Relaxed surfaces of WV3Al2C2 (P63/mmc)

Miller indices refer to the conventional cell with roughly a = 5.8 Å, c = 13.2 Å. A slab's termination, or an adsorbate's site, needn't be the most stable one. Unless it was free, the lattice is the bulk crystal's, which may come from another functional.

A (10-13) slab (32 Al, 32 C, 48 V and 16 W atoms), relaxed in r2SCAN with the first 48 atoms held:
128
Lattice="5.8467 0 0 2.9233 20.1126 0 0 0 28.0559" pbc="T T F"
W 5.847 9.636 11.748
V 5.847 2.995 11.84
V 2.923 9.664 11.799
Al 2.923 16.395 11.811
Al 5.847 16.356 11.845
W 2.923 3.042 11.875
C 2.923 0.992 12.088
C 5.847 0.992 12.088
C 4.385 11.048 12.088
C 7.308 11.048 12.088
Al 2.923 5.74 12.331
V 2.923 19.101 12.336
W 5.847 19.055 12.301
Al 5.847 5.701 12.365
V 5.847 12.433 12.377
W 2.923 12.461 12.428
V 1.472 7.766 13.446
V 4.374 7.766 13.446
V 1.451 1.097 13.487
V 4.396 1.097 13.487
Al 4.429 14.502 13.454
Al 7.264 14.502 13.454
C 2.923 9.136 13.747
C 5.847 9.136 13.747
C 4.385 19.192 13.747
C 7.308 19.192 13.747
Al 1.417 3.77 14.041
Al 4.429 3.77 14.041
V 4.374 10.507 14.049
V 7.319 10.507 14.049
V 4.396 17.175 14.007
V 7.298 17.175 14.007
W 2.923 5.812 15.067
V 5.847 5.839 15.118
Al 5.847 12.571 15.13
Al 2.923 12.532 15.164
W 2.923 19.33 15.194
V 5.847 19.284 15.159
C 1.462 7.224 15.407
C 4.385 7.224 15.407
C 2.923 17.28 15.407
C 5.847 17.28 15.407
Al 5.847 1.916 15.65
W 2.923 15.231 15.62
Al 2.923 1.877 15.683
V 2.923 8.609 15.696
W 5.847 8.637 15.747
V 5.847 15.277 15.655
V 1.499 5.215 7.465
V 4.348 5.215 7.465
Al 4.411 11.457 7.47
Al 7.283 11.457 7.47
Al 5.847 0.187 8.537
V 2.923 6.736 8.515
W 2.923 13.49 8.483
V 5.847 13.509 8.519
W 5.847 6.837 8.574
C 4.388 14.925 8.611
C 7.305 14.925 8.611
Al 2.923 0.079 8.666
C 2.923 4.775 8.778
C 5.847 4.814 8.752
Al 5.847 9.574 8.933
W 5.847 2.818 9.002
Al 2.923 9.546 9.004
V 2.923 2.858 9.064
V 2.923 16.136 9.203
W 5.847 16.169 9.266
Al 4.327 18.326 10.003
Al 7.366 18.326 10.003
V 1.464 4.93 10.183
V 4.382 4.93 10.183
V 4.398 11.58 10.157
V 7.296 11.58 10.157
C 1.451 2.885 10.411
C 4.396 2.885 10.411
C 2.923 12.948 10.417
C 5.847 12.941 10.433
V 1.451 0.868 10.724
V 4.396 0.868 10.724
Al 1.5 7.625 10.69
Al 4.347 7.625 10.69
V 4.4 14.327 10.732
V 7.293 14.327 10.732
V 1.455 3.949 16.769
V 4.391 3.949 16.769
Al 4.357 10.65 16.849
Al 7.337 10.65 16.849
V 4.393 17.405 16.809
V 7.3 17.405 16.809
C 2.923 5.335 17.095
C 5.847 5.328 17.086
C 4.394 15.374 17.082
C 7.299 15.374 17.082
V 1.451 6.709 17.336
V 4.396 6.709 17.336
V 4.384 13.347 17.318
V 7.309 13.347 17.318
Al 4.448 20.044 17.332
Al 7.245 20.044 17.332
V 2.923 2.044 18.435
W 5.847 1.988 18.399
V 2.923 15.432 18.442
Al 2.923 8.699 18.487
W 5.847 15.488 18.5
Al 5.847 8.685 18.551
C 1.459 3.433 18.704
C 4.388 3.433 18.704
C 2.923 13.413 18.701
C 5.847 13.41 18.717
V 5.847 4.789 19.008
Al 2.923 18.239 18.992
W 2.923 4.833 19.084
Al 5.847 18.17 19.09
V 2.923 11.439 19.158
W 5.847 11.401 19.155
V 1.475 0.225 19.933
V 4.372 0.225 19.933
V 4.362 13.592 20.015
V 7.331 13.592 20.015
Al 1.418 6.801 20.086
Al 4.428 6.801 20.086
C 4.359 11.758 20.39
C 7.334 11.758 20.39
C 2.923 1.437 20.531
C 5.847 1.417 20.554
V 1.466 2.768 20.553
V 4.381 2.768 20.553

A (10-13) slab (32 Al, 32 C, 48 V and 16 W atoms), relaxed in r2SCAN with the first 48 atoms held:
128
Lattice="5.8467 0 0 2.9233 20.1126 0 0 0 28.316" pbc="T T F"
W 5.847 17.284 12.309
Al 2.923 3.892 12.406
Al 5.847 3.931 12.373
V 5.847 10.643 12.401
W 2.923 10.69 12.436
V 2.923 17.312 12.36
C 2.923 8.64 12.649
C 5.847 8.64 12.649
C 4.385 18.696 12.649
C 7.308 18.696 12.649
W 2.923 6.59 12.862
V 5.847 6.637 12.897
Al 5.847 13.35 12.926
Al 2.923 13.388 12.892
V 5.847 20.081 12.938
W 2.923 20.109 12.989
Al 1.506 2.038 14.015
Al 4.341 2.038 14.015
V 1.451 8.745 14.049
V 4.396 8.745 14.049
V 4.374 15.414 14.007
V 7.319 15.414 14.007
C 1.462 6.728 14.309
C 4.385 6.728 14.309
C 2.923 16.784 14.309
C 5.847 16.784 14.309
V 1.472 4.711 14.569
V 4.374 4.711 14.569
Al 4.429 11.418 14.602
Al 7.264 11.418 14.602
V 4.374 18.155 14.61
V 7.319 18.155 14.61
W 2.923 13.46 15.628
Al 2.923 0.107 15.691
Al 5.847 0.068 15.725
V 2.923 6.819 15.72
V 5.847 13.488 15.679
W 5.847 6.866 15.755
C 2.923 4.816 15.968
C 5.847 4.816 15.968
C 4.385 14.872 15.968
C 7.308 14.872 15.968
V 2.923 2.813 16.216
W 5.847 2.766 16.181
Al 2.923 9.526 16.245
Al 5.847 9.564 16.211
V 2.923 16.257 16.257
W 5.847 16.285 16.308
V 1.458 3.044 7.502
V 4.389 3.044 7.502
C 2.923 4.396 7.502
C 5.847 4.375 7.521
V 4.347 12.837 8.039
V 7.346 12.837 8.039
Al 4.419 19.116 7.986
Al 7.274 19.116 7.986
V 1.446 5.588 8.12
V 4.4 5.588 8.12
V 2.923 1.023 9.046
W 5.847 0.984 8.97
Al 5.847 7.768 8.957
Al 2.923 7.677 9.065
V 2.923 14.385 9.067
W 5.847 14.482 9.131
C 5.847 12.466 9.327
C 1.467 2.38 9.353
C 4.38 2.38 9.353
C 2.923 12.43 9.356
Al 5.847 17.232 9.48
V 5.847 3.771 9.618
V 2.923 10.512 9.627
W 5.847 10.474 9.576
Al 2.923 17.208 9.558
W 2.923 3.826 9.656
Al 1.395 5.884 10.722
Al 4.451 5.884 10.722
V 4.394 19.223 10.722
V 7.299 19.223 10.722
V 4.382 12.586 10.753
V 7.312 12.586 10.753
C 2.923 0.485 10.969
C 5.847 0.479 10.961
C 4.394 10.544 10.977
C 7.3 10.544 10.977
V 1.453 8.523 11.247
V 4.393 8.523 11.247
Al 4.347 15.278 11.245
Al 7.347 15.278 11.245
V 1.468 1.861 11.287
V 4.378 1.861 11.287
V 1.473 4.948 17.332
V 4.374 4.948 17.332
V 4.399 11.597 17.324
V 7.294 11.597 17.324
Al 4.357 18.302 17.406
Al 7.336 18.302 17.406
C 1.472 2.922 17.648
C 4.375 2.922 17.648
C 2.923 12.979 17.641
C 5.847 12.986 17.623
V 1.462 0.89 17.882
V 4.385 0.89 17.882
V 4.399 14.353 17.902
V 7.295 14.353 17.902
Al 1.519 7.613 18.047
Al 4.328 7.613 18.047
W 5.847 9.762 18.793
V 2.923 9.794 18.855
V 5.847 2.971 19.007
Al 2.923 16.359 19.038
W 2.923 3.028 19.078
Al 5.847 16.343 19.098
C 2.923 0.942 19.278
C 5.847 0.946 19.264
Al 5.847 5.746 19.366
C 4.387 11.005 19.447
C 7.306 11.005 19.447
Al 2.923 5.657 19.499
V 5.847 12.42 19.533
W 2.923 12.442 19.573
W 5.847 19.043 19.711
V 2.923 19.082 19.711
V 1.439 1.117 20.58
V 4.408 1.117 20.58
Al 4.422 14.466 20.603
Al 7.271 14.466 20.603
C 4.359 19.397 20.947
C 7.334 19.397 20.947

A (10-14) slab (32 Al, 32 C, 48 V and 16 W atoms), relaxed in r2SCAN with the first 52 atoms held:
128
Lattice="5.8467 0 0 0 24.1657 0 0 0 26.3386" pbc="T T F"
Al 0 2.564 11.123
V 2.923 22.728 11.139
Al 2.923 2.521 11.151
W 0 22.748 11.194
Al 1.506 13.918 11.598
Al 4.341 13.918 11.598
V 1.451 17.958 11.557
V 4.396 17.958 11.557
W 2.923 5.131 11.973
V 0 5.173 12.014
C 0 7.191 12.044
C 2.923 7.191 12.044
C 0 19.274 12.044
C 2.923 19.274 12.044
V 0 9.209 12.074
W 2.923 9.251 12.114
Al 1.506 0.464 12.49
Al 4.341 0.464 12.49
V 1.451 20.59 12.531
V 4.396 20.59 12.531
Al 2.923 11.861 12.937
W 0 15.8 12.894
V 2.923 15.82 12.949
Al 0 11.818 12.965
V 1.472 3.035 13.406
V 4.374 3.035 13.406
C 1.462 5.069 13.425
C 4.385 5.069 13.425
V 1.451 7.103 13.444
V 4.396 7.103 13.444
C 1.462 17.152 13.425
C 4.385 17.152 13.425
V 0 18.484 13.901
Al 0 22.443 13.913
Al 2.923 22.486 13.885
W 2.923 18.504 13.956
V 1.472 13.714 14.319
V 4.374 13.714 14.319
Al 1.417 9.675 14.36
Al 4.429 9.675 14.36
W 0 0.888 14.736
V 2.923 0.929 14.776
C 0 2.947 14.806
C 2.923 2.947 14.806
V 2.923 4.966 14.836
C 0 15.03 14.806
C 2.923 15.03 14.806
W 0 5.007 14.876
V 1.472 16.346 15.293
V 4.374 16.346 15.293
Al 1.417 20.386 15.252
Al 4.429 20.386 15.252
V 2.922 0.206 7.529
W 5.846 0.2 7.507
C 1.46 1.591 7.717
C 4.383 1.591 7.717
V 1.462 11.39 8.029
V 4.356 11.607 7.967
C 4.339 13.474 8.015
Al 0.021 6.867 8.423
V 5.845 2.692 8.504
Al 2.905 6.761 8.529
W 2.921 2.709 8.562
Al 1.424 18.234 8.837
V 1.475 22.195 8.843
V 4.372 22.194 8.843
Al 4.433 18.218 8.852
W 0.015 9.41 9.21
V 2.909 9.463 9.287
C 2.923 11.476 9.296
C 5.829 11.491 9.286
V 2.892 13.435 9.315
W 5.792 13.508 9.346
C 0 23.461 9.266
C 2.923 23.458 9.266
Al 1.403 4.725 9.616
Al 4.439 4.729 9.607
V 1.476 0.659 9.741
V 4.371 0.659 9.74
Al 0.044 16.147 10.093
W 2.924 20.031 10.123
Al 2.919 16.095 10.172
V 0.001 20.068 10.194
C 4.392 9.287 10.646
V 1.45 7.254 10.682
V 4.396 7.262 10.669
C 1.45 9.298 10.651
V 1.459 11.35 10.707
V 4.382 11.335 10.685
C 1.466 21.387 10.669
C 4.382 21.387 10.668
V 0 11.6 15.715
W 2.924 11.556 15.683
Al 0 7.584 15.872
Al 2.921 7.581 15.852
V 4.38 22.968 16.148
C 4.371 0.846 16.203
C 1.47 0.855 16.209
V 1.478 2.865 16.176
V 4.371 2.877 16.159
C 1.465 12.942 16.17
C 4.384 12.942 16.168
V 1.46 22.982 16.169
V 2.925 14.245 16.655
W 0.001 14.275 16.732
Al 5.845 18.215 16.676
Al 2.967 18.171 16.759
V 1.454 9.603 16.974
V 4.392 9.602 16.973
Al 1.522 5.431 17.104
Al 4.321 5.434 17.1
W 2.865 20.819 17.506
V 5.815 20.896 17.536
V 5.831 0.708 17.569
C 2.905 22.845 17.57
C 0.002 22.859 17.556
W 2.94 0.769 17.656
C 0 10.726 17.714
C 2.924 10.707 17.741
V 1.455 12.047 17.922
V 4.392 12.047 17.921
Al 1.502 16.099 17.999
Al 4.355 16.083 18.014
Al 5.826 3.457 18.297
Al 2.958 3.329 18.44
C 1.413 20.857 18.837
V 4.385 22.929 18.82
V 1.433 22.724 18.888

A (10-15) slab (40 Al, 40 C, 60 V and 20 W atoms), relaxed in r2SCAN with the first 72 atoms held:
160
Lattice="5.8467 0 0 2.9233 28.5433 0 0 0 28.4769" pbc="T T F"
Al 2.923 15.095 11.732
Al 5.847 15.141 11.708
V 1.472 10.356 11.753
V 4.374 10.356 11.753
W 2.923 19.065 12.047
V 5.847 19.08 12.103
V 4.374 23.868 12.149
V 7.319 23.868 12.149
W 2.923 4.045 12.437
V 5.847 4.082 12.481
Al 4.429 27.893 12.499
Al 7.264 27.893 12.499
C 2.923 6.088 12.706
C 5.847 6.088 12.706
C 4.385 20.36 12.706
C 7.308 20.36 12.706
V 5.847 8.094 12.931
Al 1.506 12.827 12.913
Al 4.341 12.827 12.913
W 2.923 8.131 12.976
V 4.396 16.851 13.264
V 7.298 16.851 13.264
V 2.923 21.639 13.309
W 5.847 21.655 13.365
V 1.472 1.82 13.659
V 4.374 1.82 13.659
Al 2.923 25.579 13.704
Al 5.847 25.624 13.68
C 1.462 3.843 13.875
C 4.385 3.843 13.875
C 2.923 18.114 13.875
C 5.847 18.114 13.875
Al 2.923 10.65 14.047
V 1.451 5.865 14.092
V 4.396 5.865 14.092
Al 5.847 10.604 14.07
V 2.923 14.589 14.442
W 5.847 14.574 14.385
V 4.396 19.377 14.487
V 7.298 19.377 14.487
Al 4.341 23.402 14.838
Al 7.353 23.402 14.838
W 2.923 28.097 14.775
V 5.847 28.135 14.82
C 2.923 1.597 15.045
C 5.847 1.597 15.045
C 4.385 15.869 15.045
C 7.308 15.869 15.045
V 2.923 3.603 15.269
W 5.847 3.64 15.314
Al 1.417 8.336 15.251
Al 4.429 8.336 15.251
V 1.472 12.36 15.602
V 4.374 12.36 15.602
V 5.847 17.148 15.648
W 2.923 17.163 15.704
Al 2.923 21.133 16.019
Al 5.847 21.088 16.043
V 4.374 25.872 15.998
V 7.319 25.872 15.998
C 2.923 13.623 16.214
C 5.847 13.623 16.214
C 4.385 27.895 16.214
C 7.308 27.895 16.214
V 1.472 1.374 16.43
V 4.374 1.374 16.43
Al 2.923 6.113 16.409
Al 5.847 6.159 16.385
W 2.923 10.083 16.724
V 5.847 10.098 16.78
V 4.374 14.886 16.825
V 7.319 14.886 16.825
W 2.923 28.151 7.525
V 5.847 28.152 7.55
C 1.463 0.969 7.877
C 4.384 0.969 7.877
V 4.401 25.858 8.625
V 7.292 25.858 8.625
W 2.923 1.988 8.841
V 5.847 1.983 8.768
Al 5.847 6.143 9.059
Al 2.923 6.032 9.151
V 1.497 11.292 9.188
V 4.35 11.292 9.188
C 2.923 27.069 9.178
C 5.847 27.068 9.183
V 2.923 23.594 9.802
W 5.847 23.574 9.756
V 4.4 28.374 9.795
V 7.293 28.374 9.795
Al 1.405 3.906 10.05
Al 4.442 3.906 10.05
W 5.847 8.578 10.132
V 2.923 8.597 10.197
C 2.923 10.532 10.344
C 5.847 10.579 10.339
C 4.387 24.835 10.346
C 7.307 24.835 10.346
V 2.923 12.503 10.576
Al 4.42 17.356 10.611
Al 7.273 17.356 10.611
W 5.847 12.585 10.661
V 4.381 21.348 10.97
V 7.313 21.348 10.97
W 2.923 26.139 11.007
V 5.847 26.123 10.959
Al 2.923 1.538 11.41
Al 5.847 1.596 11.372
V 1.451 6.287 11.353
V 4.396 6.287 11.353
C 1.453 8.318 11.515
C 4.394 8.318 11.515
C 2.923 22.58 11.506
C 5.847 22.591 11.522
W 5.847 23.62 17.129
Al 4.412 18.879 17.247
Al 7.282 18.879 17.247
V 2.923 23.65 17.167
C 1.463 11.402 17.362
C 4.384 11.402 17.362
C 2.923 25.659 17.357
C 5.847 25.671 17.367
Al 1.503 3.873 17.564
Al 4.344 3.873 17.564
V 2.923 27.666 17.589
W 5.847 27.724 17.671
V 1.453 7.99 17.823
V 4.394 7.99 17.823
V 2.923 12.654 17.975
W 5.847 12.676 18.053
V 4.384 21.414 18.345
V 7.309 21.414 18.345
Al 5.847 16.585 18.387
Al 2.923 16.56 18.454
C 4.373 23.444 18.588
C 7.32 23.444 18.588
Al 5.847 1.636 18.68
Al 2.923 1.717 18.692
C 2.923 9.016 18.689
C 5.847 9.028 18.683
V 4.366 25.492 18.725
V 7.327 25.492 18.725
V 1.456 10.327 19.01
V 4.391 10.327 19.01
Al 1.502 14.346 19.508
Al 4.344 14.346 19.508
W 2.923 19.087 19.656
V 5.847 19.128 19.667
C 2.923 21.158 19.717
C 5.847 21.161 19.706
V 5.847 23.204 19.921
Al 4.318 27.92 19.934
Al 7.376 27.92 19.934
W 2.923 23.252 20.011
C 4.411 19.144 20.94
C 7.282 19.144 20.94
Al 5.847 25.791 20.938
V 4.405 21.011 21.018
V 7.288 21.011 21.018
Al 2.923 25.683 21.077
